Relaxed surfaces of Zr2Sm2O7 (Fd-3m)

Miller indices refer to the conventional cell with roughly a = 10.6 Å. A slab's termination, or an adsorbate's site, needn't be the most stable one. Unless it was free, the lattice is the bulk crystal's, which may come from another functional.

A (331) slab (70 O, 20 Sm and 20 Zr atoms), relaxed in r2SCAN with the first 44 atoms held:
110
Lattice="7.5087 0 0 3.7543 16.3647 0 0 0 27.5474" pbc="T T F"
O 1.877 6.925 11.477
Zr 3.754 6.029 11.689
Zr 7.509 6.029 11.689
Sm 5.631 14.211 11.689
Zr 9.386 14.211 11.689
O 5.631 5.133 11.9
O 3.467 12.985 12.273
O 7.796 12.985 12.273
O 1.877 2.549 12.509
O 5.631 2.153 12.602
Sm 3.754 0.861 12.907
Sm 7.509 0.861 12.907
O 4.042 7.686 12.932
O 7.221 7.686 12.932
Zr 5.631 9.044 12.907
Sm 9.386 9.044 12.907
O 4.042 10.402 12.882
O 7.221 10.402 12.882
O 5.631 15.934 13.211
O 9.386 15.539 13.305
O 3.467 5.102 13.541
O 7.796 5.102 13.541
O 5.631 12.955 13.914
Zr 1.877 3.876 14.125
Sm 5.631 3.876 14.125
Zr 3.754 12.058 14.125
Zr 7.509 12.058 14.125
O 9.386 11.162 14.336
O 3.467 2.65 14.709
O 7.796 2.65 14.709
O 5.631 8.578 14.945
O 1.877 8.182 15.038
O 4.042 0.066 15.318
O 7.221 0.066 15.318
Sm 3.754 6.89 15.343
Sm 7.509 6.89 15.343
Sm 5.631 15.073 15.343
Zr 9.386 15.073 15.343
O 3.467 13.715 15.368
O 7.796 13.715 15.368
O 5.631 5.598 15.647
O 1.877 5.203 15.741
O 4.042 11.131 15.977
O 7.221 11.131 15.977
O 1.877 6.398 7.832
O 7.956 14.816 7.959
O 10.816 14.816 7.959
O 3.644 12.197 8.055
O 7.619 12.197 8.055
Zr 9.386 13.224 8.095
Sm 5.631 13.469 8.071
O 1.877 3.479 8.441
O 5.631 4.117 8.385
Sm 3.585 5.029 8.398
Sm 7.678 5.029 8.398
O 3.908 9.315 8.762
O 7.355 9.315 8.762
O 5.631 0.906 8.972
O 5.631 15.736 9.073
Sm 1.877 8.161 9.246
Zr 7.617 16.288 9.247
Zr 11.155 16.288 9.247
Zr 5.631 8.419 9.289
O 4.195 6.83 9.762
O 7.068 6.83 9.762
O 9.386 12.875 10.035
O 5.631 12.637 10.082
Sm 3.744 11.166 10.261
Sm 7.519 11.166 10.261
Zr 1.877 2.87 10.444
Sm 5.631 2.957 10.403
O 3.52 1.618 10.471
O 7.743 1.618 10.471
O 3.406 4.315 10.533
O 7.857 4.315 10.533
O 5.631 9.632 10.818
O 9.386 9.956 10.766
O 7.756 15.381 11.006
O 11.016 15.381 11.006
O 5.631 2.661 16.371
Zr 3.757 1.691 16.684
Zr 7.506 1.691 16.684
Zr 5.631 10.02 16.723
Sm 9.386 9.959 16.672
O 1.877 0.793 16.861
O 3.976 8.676 17.197
O 7.287 8.676 17.197
O 9.386 14.53 17.345
O 5.631 14.269 17.393
Sm 5.631 4.555 17.605
O 3.77 6.05 17.574
O 7.493 6.05 17.574
Sm 3.762 12.892 17.747
Sm 7.501 12.892 17.747
O 3.376 3.446 17.761
O 7.887 3.446 17.761
Zr 1.877 4.823 17.77
O 9.386 11.734 17.973
O 5.631 11.41 18.168
O 4.21 0.667 18.342
O 7.053 0.667 18.342
Zr 3.613 7.578 18.828
Zr 7.65 7.578 18.828
O 9.386 8.73 18.859
Sm 5.631 15.837 18.862
Zr 9.386 15.582 18.975
O 1.877 6.225 19.325
O 5.631 7.499 19.445
O 3.65 14.607 19.447
O 7.613 14.607 19.447

A (211) slab (70 O, 20 Sm and 20 Zr atoms), relaxed in r2SCAN with the first 38 atoms held:
110
Lattice="7.5087 0 0 0 18.3924 0 0 0 26.2978" pbc="T T F"
O 1.877 2.064 11.313
O 1.877 6.663 11.313
O 4.042 8.195 11.899
O 7.221 8.195 11.899
O 4.042 12.793 11.899
O 7.221 12.793 11.899
Zr 0 6.131 12.065
Zr 3.754 6.131 12.065
Sm 0 15.327 12.065
Sm 3.754 15.327 12.065
O 0.287 4.066 12.231
O 3.467 4.066 12.231
O 0.287 17.861 12.231
O 3.467 17.861 12.231
O 5.631 5.599 12.817
O 5.631 10.197 12.817
Zr 1.877 3.065 13.149
Sm 5.631 3.065 13.149
O 1.877 9.963 13.149
Sm 1.877 12.262 13.149
Zr 5.631 12.262 13.149
O 1.877 14.561 13.149
O 5.631 0.532 13.481
O 5.631 14.326 13.481
O 0.287 2.064 14.067
O 3.467 2.064 14.067
O 0.287 6.663 14.067
O 3.467 6.663 14.067
Zr 0 0 14.233
Zr 3.754 0 14.233
Sm 0 9.196 14.233
Sm 3.754 9.196 14.233
O 4.042 11.73 14.399
O 7.221 11.73 14.399
O 4.042 16.328 14.399
O 7.221 16.328 14.399
O 1.877 4.066 14.985
O 1.877 17.861 14.985
O 3.656 15.48 7.626
O 6.272 7.176 7.661
O 0.795 16.484 7.662
O 0.145 11.415 7.765
Sm 7.413 9.311 7.886
Zr 7.363 18.062 7.856
O 5.703 3.721 8.528
O 2.162 12.997 8.63
O 1.662 8.318 8.736
Zr 2.129 15.052 8.728
O 5.807 17.501 8.679
Zr 5.724 5.679 8.751
O 1.948 3.905 8.938
Sm 5.489 15.072 8.905
Sm 1.893 6.165 9.135
O 5.546 12.715 9.235
O 0.488 0.726 9.388
Zr 0.173 12.336 9.527
O 0.152 14.42 9.596
O 3.588 0.66 9.811
Sm 3.728 2.886 9.945
O 4.099 5.887 9.911
Zr 3.656 12.336 9.917
Sm 0.121 3.061 10.02
O 7.27 5.579 9.991
O 7.125 10.021 9.956
O 3.639 14.483 10.038
O 4.079 10.247 10.092
O 1.893 16.36 10.502
O 1.799 11.568 10.758
Zr 1.974 18.326 10.841
Sm 1.924 9.336 10.885
O 5.707 2.27 11.036
O 5.636 16.092 11.047
Sm 5.508 18.333 10.987
Zr 5.58 9.34 11.104
Zr 5.58 15.183 15.193
O 5.707 3.861 15.262
Sm 5.508 6.19 15.311
O 5.636 8.431 15.251
Sm 1.924 15.187 15.412
Zr 1.974 6.197 15.457
O 1.799 12.955 15.54
O 1.893 8.164 15.796
O 4.079 14.277 16.206
O 7.27 0.551 16.307
Sm 0.121 3.07 16.278
O 3.639 10.04 16.26
O 7.125 14.503 16.342
O 4.099 0.243 16.387
Sm 3.728 3.245 16.353
Zr 3.656 12.187 16.381
O 3.588 5.471 16.486
O 0.152 10.103 16.702
Zr 0.173 12.187 16.771
O 0.488 5.404 16.91
O 5.546 11.808 17.063
Sm 1.893 18.358 17.163
O 1.948 2.226 17.36
Sm 5.489 9.451 17.393
Zr 5.724 0.452 17.547
O 5.807 7.022 17.619
Zr 2.129 9.471 17.57
O 1.662 16.205 17.562
O 2.162 11.526 17.668
O 5.703 2.41 17.769
Zr 7.363 6.461 18.442
Sm 7.413 15.212 18.412
O 0.145 13.109 18.533
O 0.795 8.04 18.636
O 6.272 17.347 18.637
O 3.656 9.043 18.671

A (110) slab (42 O, 12 Sm and 12 Zr atoms), relaxed in r2SCAN with the first 22 atoms held:
66
Lattice="7.5087 0 0 0 10.6188 0 0 0 25.1332" pbc="T T F"
Sm 0 0 11.484
Sm 3.754 0 11.484
O 5.631 1.327 11.484
O 1.877 1.734 11.484
O 5.631 4.388 11.484
Zr 0 5.309 11.484
Zr 3.754 5.309 11.484
O 1.877 6.23 11.484
O 5.631 8.885 11.484
O 1.877 9.291 11.484
O 0.287 3.982 13.074
O 3.467 3.982 13.074
O 4.042 6.637 13.074
O 7.221 6.637 13.074
Zr 1.877 2.655 13.361
Sm 5.631 2.655 13.361
Sm 1.877 7.964 13.361
Zr 5.631 7.964 13.361
O 0.287 1.327 13.649
O 3.467 1.327 13.649
O 4.042 9.291 13.649
O 7.221 9.291 13.649
O 5.631 0.106 7.049
O 1.877 10.513 7.049
O 1.877 3.691 7.705
O 5.631 6.927 7.705
Zr 0 0 7.769
Zr 3.754 0 7.769
O 5.631 4.009 7.836
O 1.877 6.61 7.836
Sm 0 5.309 7.931
Sm 3.754 5.309 7.931
O 0.125 1.386 9.126
O 3.629 1.386 9.126
O 3.88 9.233 9.126
O 7.383 9.233 9.126
Zr 1.877 2.72 9.44
Zr 5.631 7.899 9.44
Sm 5.631 2.845 9.73
Sm 1.877 7.774 9.73
O 0.308 3.977 9.879
O 3.446 3.977 9.879
O 4.063 6.642 9.879
O 7.2 6.642 9.879
O 1.877 3.688 15.249
O 5.631 3.944 15.231
O 1.877 6.675 15.231
O 5.631 6.93 15.249
O 5.631 1.009 15.258
O 1.877 9.61 15.258
Zr 0 0 15.365
Zr 3.754 0 15.365
Sm 0 5.309 15.544
Sm 3.754 5.309 15.544
O 0.476 1.34 16.754
O 3.278 1.34 16.754
O 4.23 9.279 16.754
O 7.033 9.279 16.754
Sm 5.631 2.585 16.971
Zr 1.877 2.851 17.045
Zr 5.631 7.768 17.045
Sm 1.877 8.034 16.971
O 0.091 3.851 17.344
O 3.663 3.851 17.344
O 3.846 6.768 17.344
O 7.417 6.768 17.344

A (111) slab (28 O, 8 Sm and 8 Zr atoms), relaxed in r2SCAN with the first 19 atoms held:
44
Lattice="7.5087 0 0 -3.7543 6.5027 0 0 0 26.1889" pbc="T T F"
O -1.877 5.419 10.561
Sm 1.877 1.084 11.327
Zr 5.631 1.084 11.327
Sm 0 4.335 11.327
Sm 3.754 4.335 11.327
O 1.877 3.251 12.093
O 4.042 0.166 12.328
O 7.221 0.166 12.328
O 5.631 2.92 12.328
O 1.877 0.752 13.861
O -0.287 4.501 13.861
O 4.042 4.501 13.861
Zr 0 0 14.393
Zr 3.754 0 14.393
Zr -1.877 3.251 14.393
Sm 1.877 3.251 14.393
O -0.287 2.002 14.924
O 4.042 2.002 14.924
O 1.877 5.751 14.924
O 4.092 0.195 7.639
O 7.17 0.195 7.639
O 5.631 2.861 7.639
Zr -0.06 2.133 8.292
Zr 3.814 2.133 8.292
Sm -1.877 5.419 8.267
Zr 1.877 5.488 8.292
O 1.877 1.376 8.603
O 0.253 4.189 8.603
O 3.501 4.189 8.603
O -0.268 2.013 10.237
O 4.022 2.013 10.237
O 1.877 5.728 10.237
O -1.877 3.713 16.327
O -3.355 6.272 16.327
O -0.4 6.272 16.327
O 1.877 3.251 16.532
Sm 0.01 2.173 17.419
Sm 3.745 2.173 17.419
Sm 1.877 5.408 17.419
Zr -1.877 5.419 17.675
O 5.631 1.084 17.953
O 1.877 0.92 18.3
O -0.142 4.417 18.3
O 3.896 4.417 18.3

A (111) slab (112 O, 32 Sm and 32 Zr atoms), relaxed in r2SCAN with the first 76 atoms held:
176
Lattice="15.0173 0 0 -7.5087 13.0054 0 0 0 27.7216" pbc="T T F"
O -1.877 3.583 11.859
O 5.631 3.583 11.859
O -3.467 6.337 11.859
O -0.287 6.337 11.859
O 4.042 6.337 11.859
O 7.221 6.337 11.859
O -5.631 10.086 11.859
O 1.877 10.086 11.859
O -7.221 12.839 11.859
O -4.042 12.839 11.859
O 0.287 12.839 11.859
O 3.467 12.839 11.859
O 1.877 3.251 12.093
O 9.386 3.251 12.093
O -1.877 9.754 12.093
O 5.631 9.754 12.093
Sm 0 2.168 12.86
Sm 3.754 2.168 12.86
Sm 7.509 2.168 12.86
Sm 11.263 2.168 12.86
Zr -1.877 5.419 12.86
Sm 1.877 5.419 12.86
Zr 5.631 5.419 12.86
Sm 9.386 5.419 12.86
Sm -3.754 8.67 12.86
Sm 0 8.67 12.86
Sm 3.754 8.67 12.86
Sm 7.509 8.67 12.86
Zr -5.631 11.922 12.86
Sm -1.877 11.922 12.86
Zr 1.877 11.922 12.86
Sm 5.631 11.922 12.86
O 5.631 1.084 13.626
O 13.14 1.084 13.626
O 1.877 7.586 13.626
O 9.386 7.586 13.626
O 1.877 0.752 13.861
O 9.386 0.752 13.861
O -0.287 4.501 13.861
O 4.042 4.501 13.861
O 7.221 4.501 13.861
O 11.55 4.501 13.861
O -1.877 7.255 13.861
O 5.631 7.255 13.861
O -4.042 11.004 13.861
O 0.287 11.004 13.861
O 3.467 11.004 13.861
O 7.796 11.004 13.861
O 0.287 2.333 15.393
O 3.467 2.333 15.393
O 7.796 2.333 15.393
O 10.976 2.333 15.393
O 1.877 5.087 15.393
O 9.386 5.087 15.393
O -3.467 8.836 15.393
O -0.287 8.836 15.393
O 4.042 8.836 15.393
O 7.221 8.836 15.393
O -1.877 11.59 15.393
O 5.631 11.59 15.393
Zr 1.877 1.084 15.925
Sm 5.631 1.084 15.925
Zr 9.386 1.084 15.925
Sm 13.14 1.084 15.925
Zr 0 4.335 15.925
Zr 3.754 4.335 15.925
Zr 7.509 4.335 15.925
Zr 11.263 4.335 15.925
Zr -1.877 7.586 15.925
Sm 1.877 7.586 15.925
Zr 5.631 7.586 15.925
Sm 9.386 7.586 15.925
Zr -3.754 10.838 15.925
Zr 0 10.838 15.925
Zr 3.754 10.838 15.925
Zr 7.509 10.838 15.925
O 5.631 1.069 8.955
O 1.864 7.594 8.955
O 9.399 7.594 8.955
O 1.955 0.654 9.282
O 9.308 0.654 9.282
O 4.09 4.529 9.307
O 7.173 4.529 9.307
O -0.333 4.618 9.282
O 11.596 4.618 9.282
O -1.877 7.174 9.311
O 5.631 7.199 9.307
O -4.112 11.044 9.311
O 0.357 11.044 9.311
O 3.343 10.985 9.282
O 7.92 10.985 9.282
Zr 3.897 0.037 9.838
Zr 7.366 0.037 9.838
Zr 5.631 3.132 9.85
Zr 0.103 6.608 9.838
Zr 3.651 6.562 9.85
Zr 7.612 6.562 9.85
Zr 11.16 6.608 9.838
Zr 1.838 9.612 9.838
Zr 9.425 9.612 9.838
Sm 1.97 3.305 9.854
Sm 9.293 3.305 9.854
Zr -1.877 3.415 9.871
Sm 5.631 9.647 9.854
Sm -1.877 9.754 9.892
Zr -7.367 12.923 9.871
Zr 3.612 12.923 9.871
O -0.335 1.974 10.112
O 11.598 1.974 10.112
O 5.631 12.309 10.112
O 3.861 2.112 10.514
O 7.402 2.112 10.514
O 1.882 5.539 10.514
O 9.381 5.539 10.514
O -3.842 8.619 10.525
O 0.088 8.619 10.525
O 3.653 8.605 10.514
O 7.61 8.605 10.514
O -1.877 12.023 10.525
O -1.877 3.553 16.386
O 5.631 3.596 16.448
O 4.052 6.331 16.448
O 7.211 6.331 16.448
O -7.248 12.855 16.386
O 3.493 12.855 16.386
O -3.429 6.281 16.498
O -0.325 6.281 16.498
O -5.661 10.146 16.498
O 1.907 10.146 16.498
O -4.109 12.835 16.498
O 0.354 12.835 16.498
O 1.674 1.519 18.02
O 9.589 1.519 18.02
O 0.275 3.941 18.02
O 10.988 3.941 18.02
O 3.483 4.179 17.957
O 7.78 4.179 17.957
O 5.631 7.899 17.957
O -1.877 7.993 17.959
O -3.402 10.634 17.959
O -0.352 10.634 17.959
O 4.233 10.796 18.02
O 7.03 10.796 18.02
O 5.631 1.069 18.124
O 1.864 7.594 18.124
O 9.399 7.594 18.124
O 13.14 1.084 18.493
Sm -1.877 3.466 18.658
Sm -7.323 12.898 18.658
Sm 3.569 12.898 18.658
Sm 5.631 3.235 18.992
Sm 3.74 6.511 18.992
Sm 7.523 6.511 18.992
Sm -3.719 6.618 18.993
Sm -0.035 6.618 18.993
Sm -5.514 9.727 18.993
Sm 1.76 9.727 18.993
Sm -3.672 12.917 18.993
Sm -0.082 12.917 18.993
Zr 2.141 3.403 19.103
Zr 9.122 3.403 19.103
Zr 5.631 9.45 19.103
Zr -1.877 9.754 19.235
O -1.877 5.419 19.624
O 5.631 5.419 19.575
O -5.631 11.921 19.624
O 1.877 11.921 19.624
O 3.615 2.278 19.886
O 7.648 2.278 19.886
O 1.903 5.243 19.886
O 9.359 5.243 19.886
O 3.92 8.735 19.886
O 7.343 8.735 19.886
O -3.612 8.753 19.917
O -0.143 8.753 19.917
O -1.877 11.757 19.917
